Relaxed structures: Pm-3m VIr3(110) on Pa-3 ZnSe2(110)

3 cells of VIr3(110) on 1 of ZnSe2(110), with [1-11] along [001]; the film is strained by −4.6% and −4.6% in the plane and +2.8% along its normal. The learned potential PET-MAD placed the film on the substrate, for up to three pairs of terminations. DFT then relaxed up to 6 Å on each side of the interface, with the rest of the substrate held and the rest of the film rigid, and the same atoms of each slab alone.

The interface (45 Ir, 40 Se, 15 V and 20 Zn atoms), relaxed in r2SCAN+rVV10:
120
Lattice="6.2798 0 0 0 8.881 0 0 0 50.4" pbc="T T F"
Se 5.268 6.658 7.355
Se 5.517 1.338 8.27
Se 0.806 3.151 8.341
Zn 3.226 6.68 8.694
Zn 3.244 2.303 8.847
Se 0.604 6.737 9.128
Se 3.87 4.518 9.74
Zn 6.217 0.055 10.422
Zn 0.167 4.402 10.509
Se 2.385 0.927 10.686
Se 3.82 7.939 10.737
Se 2.464 4.444 11.655
Se 5.613 2.226 11.865
Zn 3.14 2.22 12.848
Se 5.596 5.694 12.848
Zn 3.14 6.661 12.848
Se 0.683 7.627 12.848
Se 0.683 2.22 13.814
Se 3.823 0 14.102
Zn 0 0 15.068
Se 3.823 3.474 15.068
Zn 0 4.441 15.068
Se 2.457 5.407 15.068
Se 2.457 0 16.034
Se 5.596 6.661 16.322
Se 5.596 1.254 17.288
Zn 3.14 2.22 17.288
Se 0.683 3.187 17.288
Zn 3.14 6.661 17.288
Se 0.683 6.661 18.255
Se 3.823 4.441 18.542
Zn 0 0 19.509
Se 2.457 0.966 19.509
Zn 0 4.441 19.509
Se 3.823 7.915 19.509
Se 2.457 4.441 20.475
Se 5.596 2.22 20.762
Zn 3.14 2.22 21.729
Se 5.596 5.694 21.729
Zn 3.14 6.661 21.729
Se 0.683 7.627 21.729
Se 0.683 2.22 22.695
Se 3.823 0 22.983
Zn 0.05 8.794 23.823
Se 3.864 3.514 23.897
Se 2.427 5.393 23.855
Zn 6.123 4.779 24.099
Se 2.559 0.089 25.015
Se 5.929 6.919 25.349
Zn 3.567 6.743 25.606
Zn 3.259 2.665 26.223
Se 0.661 3.433 26.256
Se 5.515 1.56 26.635
Se 3.593 4.914 27.292
Zn 5.824 4.921 28.117
Se 2.339 1.326 28.634
Se 0.55 7.319 28.613
Zn 5.681 1.619 29.085
Se 3.753 7.328 29.276
Se 1.675 4.362 29.533
Ir 3.712 0.6 30.553
Ir 5.848 3.696 30.648
Ir 1.763 6.626 30.682
V 5.759 7.922 30.703
V 1.725 2.203 30.754
V 3.909 5.182 30.822
Ir 5.915 1.316 31.728
Ir 3.833 2.817 32.136
Ir 5.925 5.884 32.109
Ir 1.706 4.399 32.155
Ir 3.773 7.369 32.233
Ir 1.704 8.789 32.213
Ir 1.622 2.16 33.448
V 3.794 0.699 33.507
V 5.874 3.613 33.524
Ir 3.804 5.094 33.467
Ir 5.874 8.14 33.515
V 1.696 6.615 33.553
Ir 3.788 2.885 34.877
Ir 1.701 4.372 34.912
Ir 5.885 5.863 34.893
Ir 3.791 7.325 34.92
Ir 1.709 8.839 34.893
Ir 5.904 1.42 34.983
Ir 3.783 0.686 36.296
V 1.69 2.166 36.296
Ir 5.877 3.646 36.296
V 3.783 5.127 36.296
Ir 1.69 6.607 36.296
V 5.877 8.087 36.296
Ir 5.877 1.426 37.677
Ir 3.783 2.906 37.677
Ir 1.69 4.386 37.677
Ir 5.877 5.867 37.677
Ir 3.783 7.347 37.677
Ir 1.69 8.827 37.677
Ir 1.69 2.167 39.017
Ir 3.784 5.127 39.017
Ir 5.877 8.087 39.017
V 3.783 0.684 39.075
V 5.877 3.645 39.075
V 1.69 6.605 39.075
Ir 5.878 1.424 40.396
Ir 3.783 2.906 40.397
Ir 1.691 4.384 40.396
Ir 5.876 5.866 40.397
Ir 3.784 7.345 40.396
Ir 1.69 8.827 40.397
Ir 3.784 0.685 41.761
Ir 5.878 3.646 41.761
Ir 1.691 6.606 41.761
V 1.689 2.164 41.935
V 3.782 5.124 41.935
V 5.875 8.085 41.935
Ir 5.897 1.41 43.1
Ir 3.766 2.918 43.101
Ir 1.71 4.37 43.1
Ir 5.86 5.878 43.101
Ir 3.804 7.33 43.1
Ir 1.673 8.838 43.101

The strained slab of Pm-3m VIr3(110) alone (45 Ir and 15 V atoms), relaxed in r2SCAN+rVV10:
60
Lattice="6.2798 0 0 0 8.881 0 0 0 25.6" pbc="T T F"
Ir 3.817 0.679 6.578
Ir 5.911 3.64 6.578
Ir 1.725 6.601 6.578
V 1.686 2.184 6.749
V 3.78 5.145 6.749
V 5.873 8.106 6.75
Ir 3.77 2.932 7.764
Ir 5.864 5.893 7.765
Ir 1.677 8.853 7.767
Ir 5.852 1.459 7.952
Ir 1.666 4.419 7.953
Ir 3.76 7.379 7.953
Ir 1.724 2.158 9.3
Ir 3.818 5.117 9.3
Ir 5.911 8.078 9.3
V 3.784 0.701 9.396
V 5.877 3.662 9.395
V 1.691 6.622 9.394
Ir 5.884 1.436 10.722
Ir 1.698 4.396 10.722
Ir 3.791 7.356 10.722
Ir 3.781 2.924 10.793
Ir 5.875 5.884 10.793
Ir 1.688 8.845 10.793
Ir 3.803 0.687 12.141
V 1.71 2.167 12.141
Ir 5.897 3.647 12.141
V 3.803 5.127 12.141
Ir 1.71 6.607 12.141
V 5.897 8.087 12.141
Ir 5.897 1.427 13.522
Ir 3.803 2.907 13.522
Ir 1.71 4.387 13.522
Ir 5.897 5.867 13.522
Ir 3.803 7.347 13.522
Ir 1.71 8.827 13.522
V 3.803 0.685 14.919
Ir 1.71 2.167 14.861
V 5.897 3.645 14.919
Ir 3.804 5.127 14.861
V 1.71 6.605 14.919
Ir 5.897 8.088 14.861
Ir 5.898 1.424 16.241
Ir 3.803 2.906 16.241
Ir 1.711 4.385 16.241
Ir 5.896 5.867 16.241
Ir 3.805 7.345 16.241
Ir 1.71 8.827 16.241
Ir 3.805 0.686 17.605
Ir 5.898 3.646 17.605
Ir 1.711 6.606 17.605
V 1.709 2.164 17.779
V 3.802 5.125 17.779
V 5.896 8.085 17.779
Ir 5.917 1.41 18.944
Ir 3.787 2.918 18.945
Ir 1.73 4.37 18.944
Ir 5.88 5.878 18.945
Ir 3.824 7.331 18.944
Ir 1.693 8.839 18.945

The interface (45 Ir, 40 Se, 15 V and 20 Zn atoms), relaxed in r2SCAN+rVV10:
120
Lattice="6.2798 0 0 0 8.881 0 0 0 50.4" pbc="T T F"
Se 5.268 6.658 7.381
Se 5.517 1.338 8.296
Se 0.806 3.151 8.367
Zn 3.226 6.68 8.72
Zn 3.244 2.303 8.873
Se 0.604 6.737 9.154
Se 3.87 4.518 9.766
Zn 6.217 0.055 10.448
Zn 0.167 4.402 10.535
Se 2.385 0.927 10.712
Se 3.82 7.939 10.763
Se 2.464 4.444 11.681
Se 5.613 2.226 11.892
Zn 3.14 2.22 12.874
Se 5.596 5.694 12.874
Zn 3.14 6.661 12.874
Se 0.683 7.627 12.874
Se 0.683 2.22 13.84
Se 3.823 0 14.128
Zn 0 0 15.094
Se 3.823 3.474 15.094
Zn 0 4.441 15.094
Se 2.457 5.407 15.094
Se 2.457 0 16.06
Se 5.596 6.661 16.348
Se 5.596 1.254 17.314
Zn 3.14 2.22 17.314
Se 0.683 3.187 17.314
Zn 3.14 6.661 17.314
Se 0.683 6.661 18.281
Se 3.823 4.441 18.568
Zn 0 0 19.534
Se 2.457 0.966 19.534
Zn 0 4.441 19.534
Se 3.823 7.915 19.534
Se 2.457 4.441 20.501
Se 5.596 2.22 20.788
Zn 3.14 2.22 21.755
Se 5.596 5.694 21.755
Zn 3.14 6.661 21.755
Se 0.683 7.627 21.755
Se 0.683 2.22 22.721
Se 3.823 0 23.009
Se 3.857 3.486 23.821
Se 2.436 5.381 23.879
Zn 0.026 0.034 23.98
Zn 0.015 4.415 24.075
Se 2.517 8.873 25
Se 5.694 6.735 25.181
Zn 3.169 2.339 25.974
Zn 3.178 6.555 26.011
Se 5.564 1.265 26.284
Se 0.739 3.164 26.29
Se 3.956 4.46 27.022
Se 0.715 6.696 27.189
Zn 5.939 4.66 28.441
Zn 6.109 8.775 28.406
Se 3.715 7.659 28.642
Se 2.104 1.246 28.692
Se 2.736 4.449 29.494
Ir 0.752 0.748 30.678
Ir 2.852 2.257 30.735
Ir 4.898 3.767 30.737
Ir 2.848 6.658 30.701
Ir 4.941 8.18 30.712
Ir 0.734 5.21 30.751
V 4.909 1.51 31.882
V 0.77 7.433 31.895
Ir 2.833 0.025 32.129
Ir 0.714 2.984 32.099
V 2.832 4.476 32.132
Ir 4.936 5.963 32.131
Ir 0.734 0.763 33.46
Ir 2.841 2.252 33.482
Ir 4.93 3.732 33.524
Ir 0.735 5.21 33.517
Ir 2.819 6.692 33.486
Ir 4.928 8.184 33.471
V 2.831 0.032 34.783
V 0.747 2.977 34.776
V 4.918 5.966 34.781
Ir 4.929 1.51 34.891
Ir 2.834 4.472 34.871
Ir 0.736 7.433 34.89
Ir 0.738 0.771 36.239
Ir 2.831 2.251 36.239
Ir 4.925 3.732 36.239
Ir 0.738 5.212 36.239
Ir 2.831 6.692 36.239
Ir 4.925 8.172 36.239
Ir 2.831 0.031 37.62
V 4.925 1.511 37.62
Ir 0.738 2.991 37.62
V 2.831 4.471 37.62
Ir 4.925 5.952 37.62
V 0.738 7.432 37.62
Ir 0.733 0.768 38.986
Ir 2.833 2.253 38.989
Ir 4.92 3.729 38.986
Ir 0.74 5.214 38.989
Ir 2.827 6.689 38.986
Ir 4.926 8.174 38.989
V 2.832 0.03 40.367
Ir 4.924 1.512 40.407
V 0.738 2.99 40.367
Ir 2.831 4.473 40.407
V 4.925 5.951 40.367
Ir 0.738 7.433 40.407
Ir 0.738 0.774 41.811
Ir 2.822 2.247 41.797
Ir 4.924 3.734 41.811
Ir 0.729 5.207 41.797
Ir 2.831 6.694 41.811
Ir 4.915 8.168 41.797
V 4.924 1.512 42.956
V 2.83 4.473 42.956
V 0.737 7.433 42.956
Ir 2.833 0.033 43.099
Ir 0.74 2.993 43.099
Ir 4.927 5.954 43.099

The strained slab of Pm-3m VIr3(110) alone (45 Ir and 15 V atoms), relaxed in r2SCAN+rVV10:
60
Lattice="6.2798 0 0 0 8.881 0 0 0 25.6" pbc="T T F"
Ir 0.739 0.736 6.635
Ir 2.876 2.271 6.634
Ir 4.926 3.696 6.635
Ir 0.782 5.231 6.634
Ir 2.833 6.657 6.635
Ir 4.969 8.192 6.634
V 4.947 1.503 7.839
V 2.854 4.464 7.839
V 0.761 7.424 7.84
Ir 2.854 0.023 7.941
Ir 0.761 2.984 7.941
Ir 4.948 5.944 7.941
Ir 0.76 0.767 9.352
Ir 2.855 2.24 9.352
Ir 4.947 3.727 9.352
Ir 0.762 5.2 9.352
Ir 2.853 6.688 9.352
Ir 4.948 8.161 9.352
V 2.854 0.023 10.662
Ir 4.947 1.504 10.74
V 0.761 2.984 10.662
Ir 2.854 4.464 10.741
V 4.947 5.944 10.662
Ir 0.761 7.424 10.74
Ir 0.761 0.763 12.083
Ir 2.854 2.244 12.083
Ir 4.947 3.724 12.083
Ir 0.761 5.204 12.083
Ir 2.854 6.684 12.083
Ir 4.947 8.164 12.083
Ir 2.854 0.023 13.464
V 4.947 1.504 13.464
Ir 0.761 2.984 13.464
V 2.854 4.464 13.464
Ir 4.947 5.944 13.464
V 0.761 7.424 13.464
Ir 0.756 0.76 14.83
Ir 2.855 2.246 14.833
Ir 4.942 3.721 14.83
Ir 0.762 5.206 14.833
Ir 2.849 6.681 14.83
Ir 4.949 8.166 14.833
V 2.854 0.022 16.212
V 0.761 2.983 16.212
V 4.947 5.943 16.212
Ir 4.947 1.505 16.251
Ir 2.854 4.465 16.251
Ir 0.76 7.426 16.251
Ir 2.845 2.239 17.642
Ir 0.751 5.2 17.642
Ir 4.938 8.16 17.642
Ir 0.76 0.766 17.655
Ir 4.947 3.726 17.655
Ir 2.853 6.687 17.655
V 4.946 1.505 18.8
V 2.853 4.465 18.8
V 0.76 7.425 18.8
Ir 2.856 0.025 18.943
Ir 0.763 2.986 18.943
Ir 4.949 5.946 18.943
